Relaxed point defects in Ti4CuAu3 (P4/nmm)

Each is one defect in a periodic cell, named by the atoms that it adds and removes. Nearby atoms may have rearranged, and its site needn't be the most stable one. Unless it was free, the lattice is the bulk crystal's, which may come from another functional.

One Cu vacancy (Au48Cu15Ti64), relaxed in r2SCAN:
127
Lattice="6.5424 6.5424 0 0 13.0847 0 13.0847 13.0847 24.1831" pbc="T T T"
Ti 0.818 4.072 0.802
Ti 4.089 4.089 0.783
Ti 0.818 7.36 0.81
Ti 4.106 7.36 0.802
Ti 0.818 10.648 0.802
Ti 4.089 10.631 0.783
Ti 4.072 13.903 0.802
Ti 0.818 0.818 0.88
Cu 2.465 2.465 2.134
Cu 2.457 5.721 2.113
Cu 5.713 5.713 2.134
Cu 2.457 9 2.113
Cu 5.713 9.007 2.134
Cu 2.465 12.256 2.134
Cu 5.721 12.263 2.113
Cu 5.721 15.542 2.113
Au 4.089 4.089 3.576
Au 4.086 7.36 3.576
Au 7.36 7.36 3.6
Au 4.089 10.631 3.576
Au 7.36 10.634 3.576
Au 4.092 13.903 3.576
Au 7.36 13.903 3.575
Au 7.36 17.171 3.576
Ti 5.722 5.722 5.037
Ti 5.722 8.998 5.037
Ti 8.998 8.998 5.037
Ti 5.724 12.267 5.033
Ti 8.996 12.267 5.033
Ti 5.724 15.538 5.033
Ti 8.996 15.538 5.033
Ti 8.998 18.807 5.037
Ti 4.089 4.089 6.702
Ti 4.088 7.36 6.701
Ti 7.36 7.36 6.703
Ti 4.089 10.631 6.702
Ti 7.36 10.632 6.701
Ti 4.09 13.903 6.701
Ti 7.36 13.903 6.699
Ti 7.36 17.173 6.701
Au 5.724 5.724 8.108
Au 5.724 8.996 8.108
Au 8.996 8.996 8.108
Au 5.725 12.268 8.108
Au 8.995 12.268 8.108
Au 5.725 15.537 8.108
Au 8.995 15.537 8.108
Au 8.996 18.809 8.108
Au 7.36 7.36 9.857
Au 7.36 10.632 9.857
Au 10.631 10.631 9.857
Au 7.36 13.903 9.857
Au 10.631 13.903 9.857
Au 7.36 17.173 9.857
Au 10.631 17.174 9.857
Au 10.632 20.445 9.857
Ti 8.995 8.995 11.263
Ti 8.996 12.267 11.263
Ti 12.267 12.267 11.263
Ti 8.996 15.538 11.263
Ti 12.267 15.538 11.263
Ti 8.995 18.81 11.263
Ti 12.267 18.809 11.263
Ti 12.267 22.081 11.263
Ti 7.36 7.36 12.924
Ti 7.36 10.631 12.923
Ti 10.631 10.631 12.924
Ti 7.36 13.903 12.923
Ti 10.632 13.903 12.923
Ti 7.36 17.174 12.923
Ti 10.631 17.174 12.924
Ti 10.631 20.445 12.923
Au 8.997 8.997 14.33
Au 8.995 12.268 14.331
Au 12.266 12.266 14.33
Au 8.995 15.537 14.331
Au 12.266 15.539 14.33
Au 8.997 18.808 14.33
Au 12.268 18.81 14.331
Au 12.268 22.08 14.331
Au 10.631 10.631 16.077
Au 10.628 13.903 16.08
Au 13.903 13.903 16.074
Au 10.631 17.174 16.077
Au 13.903 17.177 16.08
Au 10.634 20.445 16.08
Au 13.903 20.445 16.083
Au 13.903 23.713 16.08
Ti 12.268 12.268 17.481
Ti 12.268 15.537 17.481
Ti 15.537 15.537 17.481
Ti 12.264 18.807 17.489
Ti 15.541 18.807 17.489
Ti 12.264 22.083 17.489
Ti 15.541 22.083 17.489
Ti 15.537 25.352 17.481
Ti 13.903 13.903 19.145
Ti 13.903 20.445 19.149
Ti 10.631 10.631 19.158
Ti 10.64 13.903 19.155
Ti 10.631 17.174 19.158
Ti 13.903 17.165 19.155
Ti 10.623 20.445 19.155
Ti 13.903 23.725 19.155
Au 12.283 12.283 20.614
Au 12.283 15.522 20.614
Au 15.522 15.522 20.614
Au 12.267 18.809 20.601
Au 15.538 18.809 20.601
Au 12.267 22.08 20.601
Au 15.538 22.08 20.601
Au 15.522 25.368 20.614
Cu 13.903 17.18 22.047
Cu 17.167 20.445 22.047
Cu 13.903 23.71 22.047
Cu 17.18 26.987 22.047
Cu 17.174 17.174 22.068
Cu 13.903 20.445 22.056
Cu 17.174 23.716 22.068
Ti 15.5 15.5 23.35
Ti 15.535 18.813 23.369
Ti 18.847 18.847 23.35
Ti 18.847 22.043 23.35
Ti 15.535 22.077 23.369
Ti 15.5 25.389 23.35
Ti 18.813 25.355 23.369
Ti 18.813 28.619 23.369
